Relaxed structures from a DFT study of interstitial H at the coincidence interface of NiAl(110) with Si-terminated 3C-SiC(111)

They can include metastable forms and reference structures, such as a clean host or a free molecule. Learned potentials proposed many of the starting structures, and made any amorphous part.

A periodic cell (Al64HNi64), relaxed in r2SCAN:
129
Lattice="11.455 0 0 0 11.455 0 0 0 11.455" pbc="T T T"
Ni 0.01 0 0.017
Ni 0.01 2.856 0.017
Ni 5.738 2.861 0.009
Ni 2.882 5.729 0
Ni 5.738 5.723 0.007
Ni 8.594 5.729 0
Ni 2.882 8.584 0
Ni 5.738 8.589 0.007
Ni 8.593 8.584 0
Ni 5.738 11.451 0.009
Al 1.468 1.428 1.414
Al 4.306 1.428 1.441
Al 7.17 1.429 1.441
Al 10.008 1.429 1.415
Al 1.457 4.312 1.425
Al 4.307 4.292 1.441
Al 7.169 4.292 1.441
Al 10.019 4.312 1.425
Al 1.448 7.156 1.434
Al 4.31 7.156 1.437
Al 7.165 7.156 1.437
Al 10.028 7.156 1.434
Al 1.457 10 1.425
Al 4.307 10.02 1.441
Al 7.169 10.02 1.441
Al 10.018 10 1.425
Ni 2.865 0.001 2.872
Ni 8.611 0 2.872
H 0.01 1.429 2.872
Ni 2.865 2.857 2.872
Ni 5.738 2.859 2.872
Ni 8.611 2.856 2.872
Ni 0.01 3.002 2.872
Ni 0.011 5.746 2.872
Ni 2.885 5.73 2.872
Ni 5.738 5.723 2.872
Ni 8.591 5.73 2.872
Ni 0.01 8.566 2.872
Ni 2.885 8.582 2.872
Ni 5.738 8.589 2.872
Ni 8.591 8.582 2.872
Ni 0.01 11.311 2.872
Ni 5.737 11.453 2.872
Al 1.468 1.428 4.329
Al 4.306 1.429 4.302
Al 7.17 1.429 4.303
Al 10.007 1.429 4.33
Al 1.457 4.312 4.318
Al 4.307 4.292 4.302
Al 7.169 4.292 4.303
Al 10.019 4.312 4.318
Al 1.448 7.156 4.309
Al 4.31 7.156 4.306
Al 7.165 7.156 4.306
Al 10.028 7.156 4.309
Al 1.457 10 4.318
Al 4.307 10.02 4.303
Al 7.169 10.02 4.303
Al 10.019 10 4.318
Ni 0.011 0.001 5.726
Ni 0.01 2.857 5.726
Ni 2.885 2.867 5.746
Ni 5.738 2.861 5.734
Ni 8.591 2.867 5.746
Ni 0.011 5.73 5.746
Ni 2.882 5.728 5.744
Ni 5.738 5.723 5.736
Ni 8.593 5.729 5.744
Ni 0.01 8.582 5.746
Ni 2.882 8.583 5.744
Ni 5.738 8.589 5.736
Ni 8.593 8.583 5.744
Ni 2.885 11.446 5.746
Ni 8.591 11.445 5.746
Ni 5.738 11.451 5.734
Al 1.441 1.429 7.168
Al 4.308 1.429 7.169
Al 7.168 1.428 7.169
Al 10.035 1.428 7.168
Al 1.441 4.292 7.168
Al 4.309 4.293 7.171
Al 7.166 4.293 7.171
Al 10.035 4.292 7.168
Al 1.445 7.156 7.172
Al 4.31 7.156 7.172
Al 7.165 7.156 7.172
Al 10.031 7.156 7.172
Al 1.441 10.02 7.168
Al 4.309 10.019 7.171
Al 7.166 10.019 7.171
Al 10.034 10.02 7.168
Ni 5.738 0 8.599
Ni 0.01 2.859 8.6
Ni 2.873 2.861 8.599
Ni 5.738 2.857 8.599
Ni 8.603 2.861 8.6
Ni 0.011 5.723 8.599
Ni 2.875 5.723 8.599
Ni 5.738 5.722 8.599
Ni 8.601 5.722 8.6
Ni 0.01 8.589 8.599
Ni 2.875 8.59 8.599
Ni 5.738 8.59 8.599
Ni 8.601 8.589 8.599
Ni 0.01 11.453 8.599
Ni 2.873 11.452 8.599
Ni 8.603 11.451 8.599
Al 1.441 1.429 10.031
Al 4.308 1.429 10.03
Al 7.168 1.428 10.029
Al 10.035 1.428 10.031
Al 1.441 4.292 10.03
Al 4.309 4.293 10.028
Al 7.166 4.293 10.028
Al 10.035 4.292 10.03
Al 1.445 7.156 10.027
Al 4.31 7.156 10.027
Al 7.165 7.156 10.027
Al 10.031 7.156 10.027
Al 1.441 10.02 10.03
Al 4.309 10.019 10.028
Al 7.166 10.019 10.027
Al 10.035 10.02 10.03
Ni 2.885 2.867 11.452
Ni 8.591 2.866 11.452
Ni 0.01 5.73 11.452
Ni 0.01 8.582 11.452
Ni 2.885 11.445 11.452
Ni 8.591 11.445 11.452

A periodic cell (Al60C56HNi60Si56), relaxed in r2SCAN with the first 48 atoms held:
233
Lattice="0 8.0993 0 -14.3177 0 0 -0.8607 0.5559 22.5271" pbc="T T T"
Ni -14.124 4.299 0.047
Ni -2.781 4.528 0.047
Al -9.763 6.338 0.011
Al -7.002 6.496 0.005
Ni -11.021 0.296 0.065
Ni -5.818 0.423 0.099
Ni -11.247 4.211 0.06
Ni -5.642 4.622 0.052
Ni -8.423 0.362 0.175
Si -0.983 2.911 19.941
Si -4.018 3.498 19.939
Si -2.995 0.574 19.981
Si -6.059 1.154 20.046
Si -12.248 2.318 19.992
Si -7.07 4.089 19.998
Si -10.185 4.643 19.998
Si -13.252 5.197 19.985
Si -1.98 5.768 19.963
Si -5.034 6.35 19.972
Si -8.126 6.944 19.963
Si -11.228 7.547 19.997
Si -14.271 8.115 19.969
Si -9.154 1.729 20.083
C -5.705 2.917 20.533
C -12.92 6.954 20.512
C -13.958 1.771 20.632
C -2.678 2.324 20.575
C -11.867 4.051 20.627
C -14.94 4.632 20.563
C -3.672 5.217 20.558
C -6.752 5.821 20.614
C -9.829 6.373 20.64
C -1.64 7.537 20.566
C -7.776 0.564 20.729
C -10.888 1.192 20.685
C -8.787 3.513 20.653
C -4.682 8.102 20.661
Ni -14.864 0.825 22.399
Ni -3.714 1.017 22.411
Al -13.605 2.851 22.443
Al -10.721 2.905 22.385
Al -2.242 3.004 22.447
Ni -9.293 4.966 22.406
Al -13.447 6.874 22.447
Al -7.948 3.015 22.503
Al -5.167 3.062 22.468
Al -2.092 6.977 22.46
Al -5.022 7.127 22.519
Al -1.286 0.371 1.841
Al -12.697 0.324 1.907
Al -4.185 0.417 1.943
Ni -14.189 2.365 1.923
Ni -5.649 2.446 1.939
Ni -2.785 2.422 1.885
Ni -14.111 6.417 1.865
Ni -11.243 6.39 1.931
Ni -2.703 6.463 1.936
Ni -11.274 2.325 1.973
Ni -8.47 2.38 1.974
Al -12.707 4.372 1.977
Al -9.84 4.382 1.988
Al -7.049 4.437 1.993
Al -1.29 4.418 1.958
Al -4.185 4.457 1.991
Ni -8.424 6.453 2.032
Ni -5.603 6.5 2.026
Al -9.847 0.342 2.093
Al -7.04 0.395 2.11
Ni -2.718 0.346 3.901
Ni -14.18 0.382 3.884
Al -1.326 2.381 3.946
Al -1.258 6.447 3.942
Ni -5.576 0.348 4.025
Ni -11.328 0.379 4.012
Al -12.754 2.378 3.968
Al -9.867 2.389 4.038
Al -7.012 2.4 4.048
Al -4.167 2.392 3.995
Ni -14.171 4.399 3.968
Ni -11.305 4.387 3.99
Ni -8.449 4.414 4.011
Ni -5.599 4.437 3.997
Ni -2.728 4.431 3.983
Al -12.736 6.435 3.974
Al -9.893 6.424 4.045
Al -4.143 6.448 3.995
Ni -8.448 0.359 4.111
Al -7.026 6.434 4.062
Al -1.29 0.361 5.934
Al -12.787 0.362 5.987
Al -4.124 0.358 5.989
Ni -14.212 2.399 5.975
Ni -11.345 2.389 6.011
Ni -2.732 2.401 6.049
Al -12.752 4.422 6.004
Al -9.889 4.416 6.049
Al -4.171 4.395 6.003
Al -1.291 4.408 5.963
Ni -14.183 6.421 6.016
Ni -5.576 6.427 6.043
Ni -2.698 6.415 5.994
Al -9.913 0.364 6.055
Al -6.989 0.361 6.072
Ni -8.434 2.36 6.086
Ni -5.566 2.363 6.094
Al -7.023 4.394 6.062
Ni -11.346 6.449 6.063
Ni -8.462 6.455 6.083
Ni -5.511 0.311 8.049
Ni -2.686 0.273 7.959
Ni -14.23 0.416 7.992
Ni -11.374 0.423 8.032
Al -12.826 2.413 7.996
Al -9.928 2.402 8.037
Ni -14.235 4.396 7.99
Ni -2.707 4.435 7.956
Al -4.109 6.402 8.022
Ni -8.446 0.37 8.053
Al -4.111 2.347 8.138
Al -1.354 2.378 8.059
Ni -11.368 4.418 8.073
Ni -8.469 4.396 8.116
Ni -5.555 4.379 8.082
Al -6.995 6.416 8.071
Al -1.245 6.434 8.058
Al -12.792 6.465 8.088
Al -9.922 6.45 8.086
Al -6.99 2.367 8.15
Al -9.921 0.306 10.037
Al -4.075 0.298 10.036
Al -12.816 0.405 10.006
Al -1.316 0.363 10.019
Ni -11.519 2.409 10.019
Al -4.106 4.366 10.02
Al -1.338 4.384 10.012
Al -12.824 4.462 10.006
Al -9.932 4.523 10.05
Ni -5.452 6.402 10.028
Al -6.98 0.335 10.066
Ni -8.63 2.26 10.114
Ni -14.31 2.454 10.057
Al -7.016 4.413 10.067
Ni -2.623 6.342 10.064
Ni -8.382 6.514 10.063
Ni -11.383 6.575 10.167
Ni -5.503 2.259 10.251
Ni -14.163 6.513 10.316
H -10.04 2.727 10.743
Ni -2.738 2.301 10.845
Si -12.19 2.291 12.324
Si -2.05 5.787 12.339
Si -5.116 6.338 12.335
Si -6.066 1.159 12.432
Si -9.101 1.712 12.436
Si -0.927 2.858 12.37
Si -13.284 5.235 12.424
Si -8.15 6.883 12.38
Si -11.193 7.435 12.413
Si -14.256 7.996 12.418
Si -3.014 0.54 12.481
Si -4.086 3.432 12.487
Si -7.131 4.03 12.493
Si -10.189 4.638 12.502
C -10.833 1.123 13.013
C -13.899 1.683 13.001
C -2.664 2.301 13.049
C -11.909 4.035 13.047
C -0.667 4.615 13.019
C -3.734 5.195 13.031
C -4.723 8.072 13.048
C -7.765 0.54 13.06
C -5.764 2.876 13.123
C -8.827 3.449 13.112
C -6.778 5.776 13.092
C -9.826 6.355 13.132
C -12.885 6.923 13.125
C -1.655 7.493 13.068
Si -10.851 1.139 14.933
Si -13.919 1.712 14.919
Si -11.894 4.034 14.949
Si -0.648 4.613 14.924
Si -3.717 5.196 14.934
Si -4.726 8.078 14.949
Si -7.784 0.558 14.962
Si -2.676 2.303 14.956
Si -5.758 2.876 15.002
Si -8.821 3.455 14.995
Si -6.772 5.778 14.966
Si -9.83 6.356 14.992
Si -12.895 6.924 14.986
Si -1.655 7.498 14.955
C -1.31 1.149 15.549
C -13.596 3.457 15.548
C -2.343 4.047 15.547
C -12.551 0.575 15.572
C -4.378 1.721 15.576
C -7.455 2.298 15.617
C -10.525 2.878 15.591
C -5.406 4.627 15.585
C -8.467 5.201 15.605
C -11.532 5.771 15.599
C -14.605 6.35 15.569
C -3.358 6.932 15.563
C -6.42 7.517 15.588
C -9.487 8.104 15.596
Si -1.317 1.155 17.445
Si -13.592 3.47 17.447
Si -2.337 4.055 17.439
Si -12.564 0.58 17.465
Si -4.382 1.728 17.474
Si -7.448 2.305 17.515
Si -10.519 2.885 17.495
Si -5.4 4.63 17.469
Si -8.466 5.199 17.484
Si -11.538 5.775 17.483
Si -14.604 6.357 17.462
Si -3.354 6.94 17.457
Si -6.418 7.524 17.475
Si -9.493 8.11 17.487
C -3.015 0.582 18.081
C -6.083 1.149 18.128
C -12.229 2.318 18.101
C -0.976 2.898 18.054
C -4.028 3.478 18.053
C -7.1 4.059 18.104
C -10.165 4.628 18.11
C -13.236 5.199 18.078
C -1.986 5.792 18.063
C -5.054 6.378 18.085
C -8.125 6.955 18.094
C -11.187 7.53 18.103
C -14.269 8.116 18.069
C -9.152 1.738 18.162

A periodic cell (Al60C56HNi60Si56), relaxed in r2SCAN with the first 48 atoms held:
233
Lattice="0 8.0993 0 -14.3177 0 0 -0.8607 0.5559 22.5271" pbc="T T T"
Ni -14.124 4.299 0.047
Ni -2.781 4.528 0.047
Al -9.763 6.338 0.011
Al -7.002 6.496 0.005
Ni -11.021 0.296 0.065
Ni -5.818 0.423 0.099
Ni -11.247 4.211 0.06
Ni -5.642 4.622 0.052
Ni -8.423 0.362 0.175
Si -0.983 2.911 19.941
Si -4.018 3.498 19.939
Si -2.995 0.574 19.981
Si -6.059 1.154 20.046
Si -12.248 2.318 19.992
Si -7.07 4.089 19.998
Si -10.185 4.643 19.998
Si -13.252 5.197 19.985
Si -1.98 5.768 19.963
Si -5.034 6.35 19.972
Si -8.126 6.944 19.963
Si -11.228 7.547 19.997
Si -14.271 8.115 19.969
Si -9.154 1.729 20.083
C -5.705 2.917 20.533
C -12.92 6.954 20.512
C -13.958 1.771 20.632
C -2.678 2.324 20.575
C -11.867 4.051 20.627
C -14.94 4.632 20.563
C -3.672 5.217 20.558
C -6.752 5.821 20.614
C -9.829 6.373 20.64
C -1.64 7.537 20.566
C -7.776 0.564 20.729
C -10.888 1.192 20.685
C -8.787 3.513 20.653
C -4.682 8.102 20.661
Ni -14.864 0.825 22.399
Ni -3.714 1.017 22.411
Al -13.605 2.851 22.443
Al -10.721 2.905 22.385
Al -2.242 3.004 22.447
Ni -9.293 4.966 22.406
Al -13.447 6.874 22.447
Al -7.948 3.015 22.503
Al -5.167 3.062 22.468
Al -2.092 6.977 22.46
Al -5.022 7.127 22.519
Al -1.274 0.371 1.839
Al -12.686 0.323 1.905
Al -4.176 0.416 1.941
Ni -14.175 2.364 1.925
Ni -5.644 2.445 1.938
Ni -2.776 2.42 1.883
Ni -14.1 6.415 1.862
Ni -11.235 6.389 1.93
Ni -2.694 6.463 1.935
Ni -11.264 2.323 1.972
Ni -8.464 2.378 1.973
Al -12.697 4.37 1.977
Al -9.833 4.38 1.987
Al -7.043 4.436 1.994
Al -1.28 4.416 1.958
Al -4.177 4.456 1.991
Ni -8.417 6.451 2.03
Ni -5.596 6.499 2.027
Al -9.84 0.34 2.091
Al -7.034 0.393 2.108
Ni -2.695 0.345 3.896
Ni -14.154 0.38 3.88
Al -1.299 2.379 3.942
Al -1.233 6.445 3.936
Ni -5.563 0.345 4.02
Ni -11.308 0.377 4.013
Al -12.729 2.376 3.974
Al -9.853 2.387 4.041
Al -7.005 2.399 4.042
Al -4.148 2.391 3.986
Ni -14.145 4.396 3.967
Ni -11.286 4.387 3.992
Ni -8.439 4.413 4.014
Ni -5.586 4.433 3.997
Ni -2.704 4.429 3.983
Al -12.713 6.433 3.973
Al -9.877 6.422 4.047
Al -4.126 6.446 3.99
Ni -8.438 0.357 4.108
Al -7.015 6.432 4.06
Al -1.253 0.359 5.925
Al -12.756 0.361 5.989
Al -4.098 0.355 5.976
Ni -14.176 2.398 5.98
Ni -11.309 2.386 6.031
Ni -2.694 2.399 6.028
Al -12.72 4.417 6.008
Al -4.144 4.393 5.995
Al -1.255 4.405 5.96
Ni -14.144 6.418 6.009
Ni -5.558 6.425 6.033
Ni -2.661 6.412 5.979
Al -9.887 0.362 6.059
Al -6.967 0.357 6.064
Ni -8.419 2.359 6.093
Ni -5.551 2.36 6.06
Al -9.864 4.412 6.058
Al -7.001 4.393 6.059
Ni -11.316 6.448 6.073
Ni -8.443 6.451 6.088
Ni -2.642 0.261 7.938
Ni -5.476 0.303 8.039
Ni -14.189 0.415 7.993
Ni -11.337 0.413 8.028
Ni -8.41 0.361 8.041
Al -12.779 2.407 8.015
Ni -14.194 4.386 7.993
Ni -2.667 4.435 7.951
Al -4.076 6.397 7.983
Al -1.2 6.427 8.039
Al -9.883 2.401 8.087
Al -6.955 2.369 8.135
Al -4.091 2.352 8.073
Al -1.321 2.372 8.058
Ni -11.336 4.416 8.078
Ni -8.426 4.404 8.118
Ni -5.525 4.392 8.073
Al -9.89 6.446 8.107
Al -6.965 6.416 8.074
Al -12.755 6.459 8.097
Al -6.943 0.322 10.05
Al -12.767 0.395 10.01
Al -3.999 0.376 9.96
Al -1.266 0.355 10.013
Ni -11.474 2.405 10.041
Al -4.057 4.29 9.98
Al -1.292 4.363 10.014
Al -12.776 4.456 10.019
Ni -2.573 6.317 10.039
Al -9.873 0.372 10.051
Ni -8.52 2.304 10.109
Ni -14.257 2.44 10.061
Al -9.888 4.447 10.063
Al -6.973 4.427 10.071
Ni -5.4 6.397 10.05
Ni -8.376 6.526 10.067
Ni -5.487 2.244 10.227
Ni -11.323 6.585 10.17
Ni -14.123 6.49 10.312
H -4.01 6.695 10.773
Ni -2.709 2.285 10.876
Si -12.207 2.293 12.32
Si -2.064 5.785 12.344
Si -6.102 1.164 12.421
Si -9.148 1.735 12.382
Si -0.941 2.858 12.383
Si -13.305 5.238 12.427
Si -5.18 6.327 12.41
Si -8.188 6.892 12.381
Si -11.215 7.44 12.415
Si -14.275 8.001 12.419
Si -3.035 0.548 12.494
Si -4.113 3.433 12.477
Si -7.17 4.024 12.496
Si -10.216 4.625 12.492
C -7.804 0.553 13.046
C -10.86 1.123 13.018
C -13.917 1.685 13.006
C -11.934 4.037 13.049
C -0.686 4.617 13.025
C -3.761 5.198 13.027
C -4.751 8.073 13.045
C -2.689 2.308 13.057
C -5.791 2.878 13.119
C -8.856 3.45 13.119
C -6.828 5.771 13.113
C -9.855 6.348 13.129
C -12.907 6.925 13.126
C -1.677 7.494 13.067
Si -7.807 0.563 14.95
Si -10.869 1.14 14.932
Si -13.933 1.712 14.923
Si -0.663 4.615 14.929
Si -3.734 5.196 14.936
Si -2.693 2.305 14.96
Si -5.777 2.877 14.999
Si -8.841 3.453 14.996
Si -11.911 4.035 14.951
Si -6.8 5.776 14.981
Si -9.85 6.354 14.99
Si -12.911 6.926 14.987
Si -1.671 7.499 14.956
Si -4.745 8.08 14.951
C -1.325 1.15 15.55
C -2.359 4.049 15.548
C -12.567 0.576 15.576
C -4.395 1.723 15.575
C -7.472 2.298 15.616
C -10.544 2.878 15.594
C -13.612 3.457 15.551
C -5.423 4.627 15.585
C -8.49 5.199 15.613
C -11.55 5.771 15.601
C -14.621 6.351 15.571
C -3.375 6.933 15.562
C -6.44 7.52 15.585
C -9.504 8.104 15.593
Si -1.326 1.156 17.446
Si -13.602 3.47 17.449
Si -2.347 4.056 17.44
Si -12.573 0.58 17.467
Si -4.392 1.728 17.474
Si -7.459 2.305 17.513
Si -10.53 2.885 17.496
Si -5.41 4.63 17.47
Si -8.479 5.199 17.488
Si -11.548 5.775 17.484
Si -14.614 6.358 17.464
Si -3.364 6.94 17.458
Si -6.429 7.527 17.474
Si -9.503 8.11 17.484
C -3.024 0.583 18.081
C -6.091 1.15 18.128
C -12.238 2.318 18.103
C -0.985 2.898 18.054
C -4.037 3.478 18.053
C -7.109 4.059 18.104
C -10.175 4.628 18.112
C -13.245 5.199 18.078
C -1.995 5.793 18.063
C -5.064 6.379 18.084
C -8.134 6.955 18.094
C -11.195 7.531 18.103
C -14.277 8.117 18.07
C -9.161 1.738 18.162

A periodic cell (Al60C56HNi60Si56), relaxed in r2SCAN with the first 48 atoms held:
233
Lattice="0 8.0993 0 -14.3177 0 0 -0.8607 0.5559 22.5271" pbc="T T T"
Ni -14.124 4.299 0.047
Ni -2.781 4.528 0.047
Al -9.763 6.338 0.011
Al -7.002 6.496 0.005
Ni -11.021 0.296 0.065
Ni -5.818 0.423 0.099
Ni -11.247 4.211 0.06
Ni -5.642 4.622 0.052
Ni -8.423 0.362 0.175
Si -0.983 2.911 19.941
Si -4.018 3.498 19.939
Si -2.995 0.574 19.981
Si -6.059 1.154 20.046
Si -12.248 2.318 19.992
Si -7.07 4.089 19.998
Si -10.185 4.643 19.998
Si -13.252 5.197 19.985
Si -1.98 5.768 19.963
Si -5.034 6.35 19.972
Si -8.126 6.944 19.963
Si -11.228 7.547 19.997
Si -14.271 8.115 19.969
Si -9.154 1.729 20.083
C -5.705 2.917 20.533
C -12.92 6.954 20.512
C -13.958 1.771 20.632
C -2.678 2.324 20.575
C -11.867 4.051 20.627
C -14.94 4.632 20.563
C -3.672 5.217 20.558
C -6.752 5.821 20.614
C -9.829 6.373 20.64
C -1.64 7.537 20.566
C -7.776 0.564 20.729
C -10.888 1.192 20.685
C -8.787 3.513 20.653
C -4.682 8.102 20.661
Ni -14.864 0.825 22.399
Ni -3.714 1.017 22.411
Al -13.605 2.851 22.443
Al -10.721 2.905 22.385
Al -2.242 3.004 22.447
Ni -9.293 4.966 22.406
Al -13.447 6.874 22.447
Al -7.948 3.015 22.503
Al -5.167 3.062 22.468
Al -2.092 6.977 22.46
Al -5.022 7.127 22.519
Al -1.278 0.377 1.84
Al -12.692 0.331 1.908
Al -4.179 0.423 1.941
Ni -14.182 2.371 1.928
Ni -2.778 2.427 1.886
Ni -5.644 2.452 1.94
Ni -14.105 6.422 1.863
Ni -11.239 6.396 1.93
Ni -2.696 6.469 1.933
Ni -11.271 2.33 1.975
Ni -8.467 2.386 1.975
Al -12.702 4.378 1.978
Al -9.837 4.388 1.988
Al -7.045 4.443 1.994
Al -1.284 4.424 1.958
Al -4.179 4.463 1.992
Ni -8.42 6.459 2.03
Ni -5.598 6.505 2.023
Al -9.845 0.35 2.092
Al -7.035 0.403 2.108
Ni -14.168 0.398 3.886
Ni -2.702 0.362 3.897
Al -1.312 2.396 3.95
Al -1.246 6.461 3.94
Ni -11.319 0.396 4.015
Ni -5.564 0.364 4.019
Al -12.739 2.394 3.977
Al -9.86 2.406 4.042
Al -7.005 2.416 4.048
Al -4.154 2.408 3.993
Ni -14.158 4.412 3.97
Ni -11.297 4.407 3.992
Ni -8.441 4.434 4.013
Ni -2.712 4.445 3.984
Ni -5.588 4.452 3.997
Al -12.728 6.45 3.972
Al -9.885 6.44 4.042
Al -4.128 6.463 3.988
Ni -8.441 0.376 4.106
Al -7.014 6.45 4.055
Al -1.274 0.383 5.935
Al -12.774 0.385 5.991
Al -4.105 0.38 5.98
Ni -14.193 2.422 5.983
Ni -11.322 2.405 6.035
Al -12.735 4.442 6.011
Al -4.151 4.416 5.998
Al -1.272 4.43 5.967
Ni -14.169 6.443 6.015
Ni -5.553 6.447 6.029
Ni -2.68 6.437 5.991
Al -9.895 0.385 6.055
Al -6.971 0.382 6.06
Ni -8.426 2.378 6.093
Ni -5.548 2.388 6.089
Ni -2.715 2.425 6.05
Al -9.876 4.434 6.052
Al -7.009 4.414 6.059
Ni -11.336 6.474 6.054
Ni -8.443 6.473 6.067
Ni -5.484 0.333 8.031
Ni -2.67 0.303 7.957
Ni -14.215 0.449 7.997
Ni -11.354 0.439 8.03
Ni -8.414 0.383 8.041
Al -12.798 2.44 8.014
Ni -14.212 4.422 8.003
Ni -2.689 4.457 7.955
Al -6.967 6.44 8.048
Al -4.087 6.426 8.016
Al -9.892 2.438 8.078
Al -6.963 2.399 8.139
Al -4.095 2.374 8.141
Al -1.336 2.406 8.063
Ni -11.347 4.447 8.082
Ni -8.45 4.434 8.115
Ni -5.53 4.408 8.069
Al -12.777 6.494 8.086
Al -9.899 6.473 8.059
Al -1.23 6.46 8.06
Al -4.063 0.322 10.029
Al -12.803 0.449 10.013
Al -6.934 0.368 10.043
Al -1.303 0.388 10.018
Al -9.892 0.47 10.002
Ni -11.499 2.443 10.04
Al -4.09 4.393 10.019
Al -1.322 4.41 10.017
Al -12.794 4.504 10.02
Ni -5.441 6.424 10.018
Ni -8.506 2.345 10.122
Ni -14.291 2.482 10.061
Al -9.907 4.462 10.069
Al -6.993 4.458 10.057
Ni -2.617 6.362 10.065
Ni -8.346 6.572 10.055
Ni -11.349 6.672 10.155
Ni -5.493 2.304 10.27
Ni -14.156 6.546 10.312
H -9.813 6.666 10.662
Ni -2.739 2.314 10.844
Si -12.204 2.289 12.322
Si -2.063 5.785 12.341
Si -5.126 6.335 12.329
Si -6.084 1.156 12.432
Si -9.137 1.724 12.389
Si -0.938 2.856 12.373
Si -13.299 5.227 12.434
Si -8.152 6.878 12.394
Si -11.23 7.433 12.442
Si -14.273 7.992 12.42
Si -3.027 0.538 12.478
Si -4.101 3.428 12.483
Si -7.153 4.011 12.494
Si -10.202 4.601 12.501
C -7.791 0.544 13.045
C -10.854 1.117 13.02
C -13.913 1.679 13.003
C -2.678 2.299 13.049
C -0.68 4.612 13.023
C -3.747 5.191 13.029
C -4.737 8.069 13.045
C -5.779 2.87 13.124
C -8.839 3.437 13.126
C -11.925 4.029 13.056
C -6.788 5.763 13.086
C -9.842 6.342 13.118
C -12.91 6.915 13.137
C -1.67 7.491 13.07
Si -10.863 1.135 14.936
Si -13.929 1.708 14.921
Si -0.659 4.611 14.927
Si -3.727 5.192 14.933
Si -4.737 8.075 14.946
Si -7.798 0.557 14.952
Si -2.686 2.3 14.956
Si -5.768 2.872 15.004
Si -8.831 3.445 15.001
Si -11.905 4.03 14.954
Si -6.782 5.77 14.964
Si -9.841 6.348 14.983
Si -12.909 6.92 14.995
Si -1.666 7.496 14.957
C -1.32 1.147 15.55
C -2.353 4.044 15.547
C -12.563 0.572 15.576
C -4.387 1.717 15.575
C -7.463 2.291 15.619
C -10.536 2.873 15.596
C -13.607 3.453 15.551
C -5.415 4.622 15.585
C -8.477 5.195 15.604
C -11.541 5.767 15.6
C -14.618 6.347 15.574
C -3.369 6.929 15.563
C -6.432 7.513 15.581
C -9.497 8.098 15.591
Si -1.323 1.154 17.446
Si -13.599 3.468 17.449
Si -2.344 4.053 17.439
Si -12.57 0.578 17.467
Si -4.387 1.725 17.474
Si -7.454 2.302 17.515
Si -10.526 2.882 17.497
Si -5.406 4.628 17.469
Si -8.472 5.197 17.483
Si -11.543 5.773 17.484
Si -14.611 6.355 17.465
Si -3.36 6.938 17.457
Si -6.425 7.522 17.471
Si -9.499 8.107 17.484
C -3.02 0.58 18.081
C -6.087 1.146 18.128
C -12.235 2.317 18.103
C -0.982 2.896 18.054
C -4.033 3.476 18.053
C -7.105 4.056 18.103
C -10.17 4.626 18.111
C -13.241 5.197 18.078
C -1.993 5.791 18.064
C -5.06 6.376 18.083
C -8.13 6.953 18.093
C -11.192 7.529 18.103
C -14.274 8.115 18.071
C -9.157 1.735 18.162
